Relaxed structures from a DFT study of V on Al's site at the 1/2⟨110⟩ edge dislocation in Al (Fm-3m)

They can include metastable forms and reference structures, such as a clean host or a free molecule. Learned potentials proposed many of the starting structures, and made any amorphous part.

The defect in the dipole's cell (Al743V), relaxed in PBEsol with the first 502 atoms held:
744
Lattice="44.2214 0 0 0.0733 27.8419 2.4589 0 0 9.8355" pbc="T T T"
Al 5.705 1.381 0.748
Al 17.616 1.38 0.744
Al 8.663 1.494 0.717
Al 11.652 1.538 0.703
Al 14.649 1.497 0.713
Al 26.454 0.918 0.82
Al 23.516 1.069 0.798
Al 2.763 1.239 0.775
Al 20.571 1.227 0.774
Al 23.913 7.932 0.781
Al 21.132 8.079 0.795
Al 18.395 8.247 0.841
Al 4.997 8.258 0.827
Al 7.69 8.405 0.917
Al 15.707 8.394 0.939
Al 10.361 8.413 1.019
Al 13.035 8.398 1.031
Al 7.086 3.719 1.524
Al 16.238 3.718 1.517
Al 10.112 3.793 1.476
Al 13.195 3.79 1.47
Al 25.085 3.265 1.61
Al 22.164 3.411 1.589
Al 4.118 3.578 1.564
Al 19.221 3.568 1.561
Al 25.406 10.202 1.598
Al 22.637 10.352 1.61
Al 3.505 10.539 1.625
Al 19.889 10.521 1.634
Al 28.343 17.11 1.567
Al 25.61 17.272 1.602
Al 22.864 17.443 1.628
Al 0.529 17.454 1.637
Al 3.306 17.599 1.646
Al 20.097 17.596 1.641
Al 6.101 17.719 1.649
Al 17.312 17.719 1.646
Al 8.904 17.8 1.65
Al 11.71 17.828 1.65
Al 14.514 17.8 1.649
Al 6.241 10.697 1.658
Al 17.155 10.689 1.668
Al 8.977 10.79 1.696
Al 11.7 10.8 1.716
Al 14.421 10.78 1.704
Al 11.655 6.036 2.095
Al 8.524 6.027 2.199
Al 14.783 6.018 2.173
Al 32.456 19.421 2.204
Al 35.13 19.397 2.23
Al 5.454 5.922 2.335
Al 17.883 5.912 2.322
Al 29.784 19.413 2.287
Al 37.802 19.424 2.337
Al 23.745 5.62 2.411
Al 20.845 5.761 2.386
Al 24.095 12.63 2.425
Al 21.346 12.799 2.448
Al 27.1 19.546 2.389
Al 40.5 19.578 2.42
Al 24.37 19.717 2.442
Al 1.468 26.739 2.443
Al 22.008 26.727 2.445
Al 4.394 26.88 2.424
Al 19.069 26.879 2.423
Al 7.321 27.003 2.404
Al 16.133 27.007 2.401
Al 4.802 12.976 2.467
Al 18.598 12.964 2.473
Al 7.563 13.094 2.491
Al 10.326 13.146 2.512
Al 13.083 13.143 2.515
Al 15.841 13.085 2.497
Al 43.249 19.729 2.456
Al 1.818 19.867 2.466
Al 21.592 19.866 2.459
Al 4.633 19.992 2.464
Al 18.784 19.995 2.46
Al 7.463 20.091 2.46
Al 10.297 20.148 2.455
Al 13.13 20.15 2.454
Al 15.961 20.096 2.456
Al 27.911 26.417 2.5
Al 24.955 26.569 2.469
Al 22.045 1.147 3.245
Al 4.233 1.311 3.221
Al 19.095 1.305 3.219
Al 7.181 1.444 3.191
Al 16.135 1.446 3.186
Al 10.153 1.526 3.166
Al 13.155 1.528 3.164
Al 22.517 8.003 3.244
Al 25.527 14.91 3.235
Al 24.986 0.992 3.268
Al 19.757 8.16 3.271
Al 6.349 8.34 3.325
Al 17.047 8.333 3.343
Al 22.78 15.08 3.26
Al 20.027 15.244 3.281
Al 3.373 15.255 3.282
Al 6.145 15.385 3.292
Al 17.263 15.379 3.293
Al 8.927 15.467 3.3
Al 11.709 15.494 3.305
Al 14.488 15.464 3.302
Al 26.151 21.96 3.344
Al 41.551 21.98 3.324
Al 0.233 22.114 3.297
Al 23.22 22.108 3.301
Al 3.112 22.243 3.283
Al 20.329 22.245 3.282
Al 5.983 22.359 3.272
Al 8.851 22.444 3.263
Al 14.583 22.448 3.261
Al 17.453 22.364 3.269
Al 11.717 22.477 3.258
Al 9.027 8.428 3.433
Al 38.572 21.845 3.403
Al 11.697 8.394 3.499
Al 14.37 8.41 3.452
Al 29.195 21.825 3.464
Al 32.335 21.783 3.596
Al 35.453 21.777 3.557
Al 11.652 3.796 3.923
Al 20.697 3.488 4.035
Al 17.735 3.647 4
Al 5.596 3.651 4.005
Al 8.59 3.769 3.958
Al 14.726 3.768 3.95
Al 29.711 17.058 4.007
Al 26.977 17.185 4.044
Al 23.627 3.337 4.059
Al 24.019 10.274 4.062
Al 21.261 10.434 4.079
Al 4.874 10.62 4.099
Al 18.521 10.609 4.109
Al 15.787 10.747 4.146
Al 7.609 10.757 4.136
Al 24.239 17.359 4.075
Al 43.371 17.377 4.088
Al 1.915 17.529 4.102
Al 21.483 17.522 4.095
Al 4.702 17.663 4.107
Al 18.706 17.662 4.103
Al 7.502 17.765 4.108
Al 10.307 17.821 4.109
Al 13.113 17.821 4.108
Al 15.914 17.766 4.107
Al 39.931 24.183 4.148
Al 24.828 24.307 4.126
Al 42.873 24.327 4.119
Al 1.567 24.467 4.101
Al 21.895 24.46 4.102
Al 4.472 24.598 4.084
Al 18.979 24.6 4.082
Al 7.372 24.71 4.068
Al 16.072 24.715 4.065
Al 10.271 24.779 4.057
Al 13.17 24.782 4.056
Al 10.341 10.801 4.169
Al 13.059 10.794 4.173
Al 30.812 24.04 4.214
Al 33.891 24.019 4.233
Al 27.795 24.149 4.164
Al 36.945 24.056 4.194
Al 10.096 6.039 4.586
Al 13.213 6.032 4.57
Al 6.968 5.985 4.738
Al 16.353 5.978 4.715
Al 31.12 19.407 4.694
Al 33.794 19.418 4.661
Al 36.464 19.389 4.739
Al 19.376 5.836 4.822
Al 3.973 5.853 4.828
Al 28.445 19.463 4.802
Al 39.144 19.496 4.844
Al 11.724 27.094 4.846
Al 25.187 5.554 4.878
Al 22.299 5.689 4.859
Al 25.473 12.552 4.875
Al 22.72 12.714 4.894
Al 3.424 12.899 4.914
Al 19.973 12.884 4.919
Al 6.181 13.042 4.938
Al 17.221 13.032 4.944
Al 25.742 19.634 4.881
Al 41.868 19.656 4.902
Al 0.419 19.799 4.922
Al 22.986 19.793 4.912
Al 3.223 19.931 4.925
Al 20.191 19.933 4.919
Al 6.047 20.046 4.921
Al 17.374 20.05 4.917
Al 8.88 20.126 4.916
Al 14.546 20.129 4.914
Al 11.713 20.156 4.913
Al 26.432 26.49 4.943
Al 23.481 26.648 4.915
Al 44.226 26.667 4.911
Al 2.931 26.811 4.892
Al 20.538 26.804 4.893
Al 5.857 26.946 4.872
Al 17.601 26.947 4.871
Al 8.787 27.05 4.854
Al 14.664 27.054 4.852
Al 8.945 13.128 4.961
Al 14.462 13.121 4.967
Al 11.705 13.151 4.976
Al 29.393 26.355 4.975
Al 8.663 1.494 5.635
Al 11.652 1.538 5.621
Al 14.649 1.497 5.631
Al 26.454 0.919 5.738
Al 23.516 1.069 5.716
Al 2.763 1.239 5.692
Al 20.571 1.227 5.692
Al 5.705 1.381 5.666
Al 17.616 1.38 5.662
Al 23.913 7.932 5.698
Al 21.132 8.079 5.712
Al 4.997 8.258 5.745
Al 26.903 14.833 5.681
Al 24.154 14.994 5.707
Al 1.99 15.178 5.734
Al 21.405 15.164 5.73
Al 4.758 15.325 5.746
Al 18.647 15.317 5.747
Al 1.674 22.179 5.749
Al 21.772 22.178 5.749
Al 4.548 22.304 5.736
Al 18.89 22.308 5.734
Al 7.418 22.407 5.726
Al 16.018 22.412 5.723
Al 10.284 22.468 5.719
Al 13.15 22.47 5.718
Al 18.395 8.247 5.759
Al 7.69 8.405 5.835
Al 7.536 15.433 5.756
Al 15.876 15.428 5.757
Al 10.318 15.488 5.762
Al 13.099 15.486 5.763
Al 27.652 21.885 5.85
Al 40.076 21.911 5.812
Al 24.678 22.036 5.776
Al 43.008 22.048 5.767
Al 10.361 8.413 5.937
Al 13.035 8.397 5.948
Al 15.707 8.394 5.856
Al 37.025 21.797 5.938
Al 30.769 21.792 6.005
Al 33.892 21.778 6.059
Al 7.086 3.719 6.442
Al 16.238 3.718 6.435
Al 10.112 3.792 6.393
Al 13.195 3.789 6.388
Al 25.085 3.265 6.528
Al 22.164 3.411 6.507
Al 4.118 3.578 6.481
Al 19.221 3.568 6.479
Al 25.406 10.202 6.516
Al 22.637 10.352 6.528
Al 3.505 10.539 6.543
Al 28.343 17.11 6.485
Al 25.61 17.272 6.52
Al 22.864 17.443 6.545
Al 20.435 24.532 6.55
Al 5.922 24.658 6.534
Al 17.525 24.662 6.532
Al 8.822 24.752 6.52
Al 11.72 24.79 6.514
Al 14.621 24.756 6.518
Al 19.889 10.521 6.552
Al 6.241 10.697 6.576
Al 17.155 10.689 6.586
Al 8.977 10.79 6.614
Al 11.7 10.8 6.634
Al 14.421 10.78 6.622
Al 0.529 17.454 6.555
Al 3.306 17.599 6.564
Al 20.097 17.596 6.559
Al 6.101 17.719 6.567
Al 17.312 17.719 6.564
Al 8.904 17.8 6.567
Al 11.71 17.828 6.567
Al 14.514 17.8 6.566
Al 29.296 24.082 6.648
Al 38.444 24.113 6.628
Al 26.307 24.227 6.601
Al 41.407 24.255 6.591
Al 0.112 24.398 6.568
Al 23.359 24.385 6.572
Al 3.02 24.534 6.551
Al 32.348 24.023 6.691
Al 35.428 24.026 6.677
Al 11.655 6.036 7.013
Al 8.525 6.027 7.116
Al 14.782 6.018 7.09
Al 32.456 19.421 7.122
Al 35.13 19.397 7.148
Al 17.883 5.912 7.24
Al 29.784 19.413 7.205
Al 23.745 5.62 7.328
Al 20.845 5.761 7.304
Al 5.454 5.922 7.253
Al 24.095 12.63 7.343
Al 37.801 19.424 7.254
Al 27.1 19.546 7.307
Al 40.499 19.578 7.338
Al 4.394 26.88 7.342
Al 19.069 26.879 7.341
Al 7.321 27.003 7.321
Al 16.133 27.007 7.319
Al 10.255 27.081 7.307
Al 13.195 27.084 7.307
Al 21.346 12.799 7.365
Al 4.802 12.976 7.385
Al 18.598 12.964 7.391
Al 7.563 13.094 7.408
Al 10.326 13.146 7.43
Al 13.083 13.143 7.433
Al 15.841 13.085 7.415
Al 24.37 19.717 7.36
Al 43.249 19.729 7.374
Al 1.818 19.867 7.383
Al 21.592 19.866 7.376
Al 4.633 19.992 7.382
Al 18.784 19.995 7.377
Al 7.463 20.091 7.377
Al 10.297 20.148 7.373
Al 13.13 20.15 7.372
Al 15.961 20.096 7.374
Al 27.911 26.417 7.418
Al 24.955 26.569 7.387
Al 1.468 26.739 7.361
Al 22.008 26.727 7.363
Al 4.233 1.311 8.139
Al 19.095 1.305 8.136
Al 7.181 1.444 8.108
Al 16.135 1.446 8.104
Al 10.153 1.526 8.083
Al 13.154 1.528 8.081
Al 24.986 0.992 8.185
Al 22.045 1.147 8.163
Al 22.518 8.003 8.161
Al 19.757 8.159 8.188
Al 6.349 8.34 8.242
Al 25.527 14.91 8.153
Al 22.78 15.08 8.178
Al 20.027 15.244 8.198
Al 3.373 15.255 8.199
Al 6.145 15.385 8.21
Al 17.263 15.379 8.211
Al 8.927 15.467 8.218
Al 11.709 15.494 8.223
Al 14.488 15.464 8.22
Al 41.551 21.98 8.242
Al 0.233 22.114 8.215
Al 23.22 22.108 8.219
Al 3.112 22.243 8.201
Al 20.329 22.245 8.2
Al 5.983 22.359 8.19
Al 8.851 22.444 8.18
Al 14.583 22.448 8.178
Al 17.453 22.364 8.187
Al 11.717 22.477 8.176
Al 17.047 8.334 8.26
Al 38.571 21.845 8.321
Al 26.151 21.96 8.262
Al 9.026 8.428 8.35
Al 11.697 8.394 8.416
Al 14.37 8.41 8.369
Al 29.195 21.825 8.382
Al 32.335 21.783 8.514
Al 35.454 21.777 8.475
Al 11.652 3.796 8.841
Al 17.735 3.647 8.917
Al 5.597 3.651 8.922
Al 8.59 3.769 8.875
Al 14.726 3.768 8.867
Al 29.711 17.058 8.924
Al 23.627 3.337 8.976
Al 20.697 3.488 8.953
Al 24.019 10.274 8.979
Al 21.261 10.434 8.996
Al 4.874 10.62 9.017
Al 18.522 10.609 9.026
Al 26.977 17.185 8.961
Al 24.239 17.359 8.993
Al 43.371 17.377 9.005
Al 1.915 17.529 9.019
Al 21.483 17.522 9.012
Al 4.702 17.663 9.024
Al 18.706 17.662 9.021
Al 7.502 17.765 9.025
Al 10.307 17.821 9.026
Al 13.113 17.821 9.025
Al 15.914 17.766 9.024
Al 24.828 24.307 9.044
Al 42.874 24.327 9.037
Al 1.567 24.467 9.018
Al 21.895 24.46 9.019
Al 4.472 24.598 9.001
Al 18.979 24.6 8.999
Al 7.372 24.71 8.985
Al 16.072 24.715 8.983
Al 10.271 24.779 8.975
Al 13.17 24.782 8.974
Al 15.787 10.747 9.063
Al 7.609 10.757 9.053
Al 10.341 10.801 9.086
Al 13.059 10.794 9.09
Al 30.812 24.04 9.132
Al 27.795 24.149 9.081
Al 36.945 24.057 9.111
Al 39.931 24.182 9.066
Al 33.891 24.019 9.151
Al 10.095 6.039 9.503
Al 13.213 6.032 9.488
Al 16.352 5.978 9.631
Al 31.12 19.407 9.612
Al 33.794 19.418 9.578
Al 19.376 5.836 9.739
Al 3.973 5.853 9.745
Al 6.968 5.985 9.654
Al 36.464 19.389 9.656
Al 28.445 19.463 9.719
Al 25.187 5.554 9.795
Al 22.299 5.689 9.777
Al 25.473 12.552 9.792
Al 22.72 12.714 9.812
Al 3.424 12.899 9.832
Al 19.973 12.884 9.837
Al 39.145 19.496 9.761
Al 25.742 19.634 9.798
Al 41.868 19.656 9.819
Al 0.419 19.799 9.839
Al 22.986 19.793 9.829
Al 3.223 19.932 9.842
Al 20.191 19.933 9.836
Al 6.047 20.046 9.838
Al 17.374 20.05 9.834
Al 8.88 20.126 9.833
Al 14.546 20.129 9.831
Al 11.713 20.156 9.83
Al 23.481 26.648 9.833
Al 44.226 26.667 9.828
Al 2.931 26.811 9.81
Al 20.538 26.804 9.81
Al 5.857 26.946 9.79
Al 17.601 26.948 9.788
Al 8.787 27.05 9.771
Al 11.724 27.094 9.764
Al 14.664 27.054 9.77
Al 6.181 13.042 9.855
Al 17.221 13.032 9.861
Al 8.945 13.128 9.878
Al 14.462 13.122 9.884
Al 11.705 13.151 9.893
Al 29.393 26.355 9.893
Al 26.432 26.49 9.86
Al 26.903 14.833 10.599
Al 24.154 14.994 10.624
Al 21.405 15.164 10.648
Al 7.418 22.407 10.643
Al 16.018 22.412 10.64
Al 10.284 22.468 10.636
Al 13.15 22.47 10.635
Al 1.99 15.178 10.651
Al 4.758 15.325 10.664
Al 18.647 15.317 10.664
Al 7.536 15.433 10.673
Al 15.876 15.428 10.674
Al 10.318 15.488 10.68
Al 13.099 15.486 10.681
Al 40.076 21.911 10.729
Al 24.677 22.036 10.693
Al 43.008 22.048 10.684
Al 1.674 22.179 10.666
Al 21.772 22.178 10.667
Al 4.548 22.304 10.654
Al 18.89 22.308 10.651
Al 27.652 21.885 10.767
Al 30.769 21.792 10.922
Al 37.025 21.797 10.855
Al 33.892 21.778 10.976
Al 17.525 24.662 11.449
Al 8.822 24.751 11.437
Al 11.72 24.79 11.431
Al 14.621 24.756 11.435
Al 38.444 24.113 11.545
Al 26.307 24.227 11.519
Al 41.407 24.255 11.508
Al 0.112 24.398 11.485
Al 23.359 24.385 11.489
Al 3.02 24.534 11.468
Al 20.435 24.532 11.468
Al 5.922 24.658 11.452
Al 32.348 24.023 11.608
Al 35.428 24.026 11.594
Al 29.296 24.082 11.565
Al 10.255 27.081 12.225
Al 13.195 27.084 12.224
Al 29.395 0.798 0.841
Al 35.272 0.75 0.849
Al 38.195 0.836 0.834
Al 41.121 0.959 0.816
Al 44.05 1.097 0.796
Al 29.559 7.708 0.784
Al 32.409 7.676 0.795
Al 35.247 7.67 0.844
Al 38.014 7.727 0.838
Al 26.729 7.804 0.782
Al 40.846 7.847 0.782
Al 43.679 7.963 0.773
Al 2.249 8.104 0.787
Al 32.336 0.735 0.855
Al 31.078 17.031 1.534
Al 33.797 17.016 1.524
Al 36.522 17.03 1.55
Al 33.804 3.04 1.648
Al 27.995 3.14 1.628
Al 30.904 3.059 1.639
Al 36.696 3.109 1.63
Al 39.589 3.187 1.627
Al 42.493 3.304 1.603
Al 1.187 3.436 1.588
Al 30.986 10.014 1.584
Al 33.772 10.005 1.58
Al 36.602 9.96 1.635
Al 28.196 10.08 1.594
Al 39.428 10.126 1.581
Al 42.203 10.238 1.589
Al 0.75 10.376 1.605
Al 39.257 17.137 1.586
Al 41.995 17.297 1.619
Al 29.504 5.395 2.434
Al 26.629 5.493 2.426
Al 38.056 5.476 2.449
Al 40.941 5.537 2.432
Al 43.837 5.653 2.406
Al 2.51 5.785 2.388
Al 32.398 12.332 2.392
Al 35.187 12.297 2.395
Al 29.627 12.376 2.4
Al 37.966 12.358 2.405
Al 26.856 12.481 2.41
Al 40.749 12.512 2.412
Al 43.51 12.655 2.427
Al 2.046 12.818 2.446
Al 32.392 5.356 2.451
Al 35.271 5.414 2.457
Al 30.882 26.31 2.529
Al 33.882 26.281 2.538
Al 36.864 26.333 2.521
Al 39.817 26.454 2.492
Al 42.758 26.596 2.463
Al 1.297 1.167 3.243
Al 30.977 7.68 3.244
Al 33.868 7.663 3.244
V 36.63 7.699 3.244
Al 28.143 7.752 3.242
Al 39.392 7.776 3.237
Al 25.318 7.866 3.239
Al 42.271 7.899 3.233
Al 0.858 8.034 3.237
Al 31.041 14.688 3.19
Al 33.801 14.657 3.184
Al 36.557 14.663 3.202
Al 28.281 14.768 3.211
Al 39.316 14.783 3.223
Al 42.075 14.936 3.248
Al 33.807 0.732 3.309
Al 30.86 0.752 3.303
Al 36.734 0.805 3.299
Al 27.923 0.852 3.289
Al 39.657 0.895 3.281
Al 42.591 1.023 3.26
Al 3.63 8.179 3.26
Al 0.611 15.098 3.267
Al 2.648 3.507 4.035
Al 35.231 9.942 4.035
Al 32.417 9.981 4.039
Al 37.972 9.999 4.034
Al 40.778 10.154 4.041
Al 32.44 17.014 3.984
Al 35.159 17.012 3.991
Al 37.887 17.068 4.025
Al 32.34 3.026 4.103
Al 29.45 3.09 4.094
Al 35.249 3.076 4.099
Al 38.146 3.15 4.09
Al 26.542 3.2 4.079
Al 41.059 3.228 4.073
Al 43.951 3.366 4.055
Al 29.599 10.038 4.051
Al 26.801 10.137 4.054
Al 43.58 10.302 4.058
Al 2.127 10.457 4.073
Al 40.623 17.211 4.064
Al 36.664 5.443 4.85
Al 33.8 12.312 4.848
Al 33.769 5.325 4.909
Al 28.066 5.442 4.891
Al 30.926 5.357 4.904
Al 39.562 5.454 4.895
Al 42.41 5.584 4.879
Al 1.059 5.721 4.857
Al 31.019 12.339 4.856
Al 36.579 12.315 4.86
Al 28.24 12.421 4.863
Al 39.355 12.436 4.864
Al 42.126 12.573 4.879
Al 0.668 12.736 4.894
Al 41.289 26.525 4.935
Al 32.381 26.286 4.995
Al 35.381 26.301 4.99
Al 38.34 26.391 4.965
Al 35.247 7.678 5.644
Al 38.015 7.736 5.638
Al 32.422 14.662 5.639
Al 35.179 14.663 5.647
Al 38.198 0.83 5.745
Al 41.128 0.952 5.731
Al 44.055 1.092 5.713
Al 29.56 7.713 5.703
Al 32.407 7.653 5.698
Al 26.729 7.806 5.699
Al 40.85 7.825 5.685
Al 43.679 7.968 5.693
Al 2.249 8.105 5.704
Al 29.663 14.716 5.656
Al 37.936 14.725 5.67
Al 40.695 14.849 5.692
Al 43.451 15.013 5.715
Al 32.331 0.727 5.769
Al 35.272 0.745 5.761
Al 29.391 0.794 5.759
Al 33.798 17.01 6.44
Al 27.993 3.139 6.545
Al 36.696 3.077 6.538
Al 39.606 3.165 6.542
Al 42.507 3.293 6.529
Al 1.19 3.436 6.504
Al 31.013 9.999 6.499
Al 33.825 9.978 6.501
Al 28.199 10.082 6.51
Al 39.378 10.097 6.498
Al 42.177 10.222 6.5
Al 0.746 10.379 6.521
Al 31.078 17.029 6.451
Al 36.521 17.029 6.465
Al 39.256 17.131 6.503
Al 41.994 17.296 6.536
Al 30.892 3.047 6.563
Al 33.793 3.022 6.563
Al 36.603 10.036 6.56
Al 35.228 5.359 7.313
Al 38.1 5.424 7.305
Al 26.625 5.493 7.342
Al 40.976 5.522 7.349
Al 43.84 5.653 7.327
Al 2.513 5.785 7.303
Al 32.407 12.32 7.307
Al 35.187 12.336 7.323
Al 29.627 12.373 7.316
Al 37.968 12.395 7.331
Al 26.855 12.481 7.328
Al 40.743 12.502 7.328
Al 43.511 12.653 7.343
Al 32.359 5.34 7.371
Al 29.5 5.395 7.357
Al 2.047 12.818 7.363
Al 30.881 26.309 7.446
Al 36.864 26.336 7.436
Al 39.818 26.451 7.407
Al 42.758 26.595 7.379
Al 33.882 26.279 7.455
Al 42.276 7.899 8.15
Al 31.042 14.686 8.105
Al 33.799 14.665 8.098
Al 36.557 14.688 8.122
Al 28.281 14.766 8.127
Al 39.318 14.788 8.139
Al 33.802 0.725 8.23
Al 30.863 0.753 8.227
Al 36.736 0.782 8.213
Al 27.925 0.854 8.21
Al 39.662 0.886 8.202
Al 42.588 1.023 8.183
Al 1.296 1.168 8.163
Al 30.973 7.681 8.163
Al 33.807 7.662 8.165
Al 36.631 7.697 8.159
Al 28.138 7.753 8.159
Al 39.453 7.782 8.15
Al 25.319 7.866 8.156
Al 0.862 8.033 8.155
Al 3.63 8.179 8.178
Al 42.075 14.935 8.161
Al 0.609 15.096 8.182
Al 32.439 17.019 8.901
Al 35.158 17.011 8.908
Al 37.889 17.067 8.944
Al 32.352 3.037 9.025
Al 35.249 3.041 9.003
Al 29.448 3.094 9.014
Al 38.146 3.115 8.991
Al 26.542 3.2 8.996
Al 41.043 3.238 8.995
Al 43.952 3.37 8.975
Al 2.649 3.507 8.953
Al 29.594 10.04 8.967
Al 32.389 9.996 8.956
Al 35.199 9.995 9.009
Al 26.798 10.137 8.973
Al 38.005 10.054 9.01
Al 40.806 10.171 8.957
Al 43.585 10.304 8.971
Al 2.131 10.458 8.991
Al 40.623 17.215 8.98
Al 28.067 5.439 9.808
Al 30.954 5.372 9.829
Al 33.83 5.353 9.827
Al 36.663 5.368 9.757
Al 39.498 5.48 9.81
Al 42.381 5.598 9.802
Al 1.059 5.719 9.775
Al 31.009 12.349 9.767
Al 33.79 12.329 9.767
Al 28.237 12.423 9.782
Al 36.577 12.357 9.788
Al 39.361 12.451 9.782
Al 42.134 12.584 9.791
Al 0.672 12.738 9.812
Al 32.378 26.283 9.913
Al 35.377 26.3 9.909
Al 38.344 26.389 9.882
Al 41.29 26.522 9.852
Al 29.66 14.719 10.575
Al 32.42 14.669 10.559
Al 35.177 14.672 10.572
Al 37.937 14.733 10.593
Al 40.697 14.858 10.612
Al 43.454 15.017 10.633
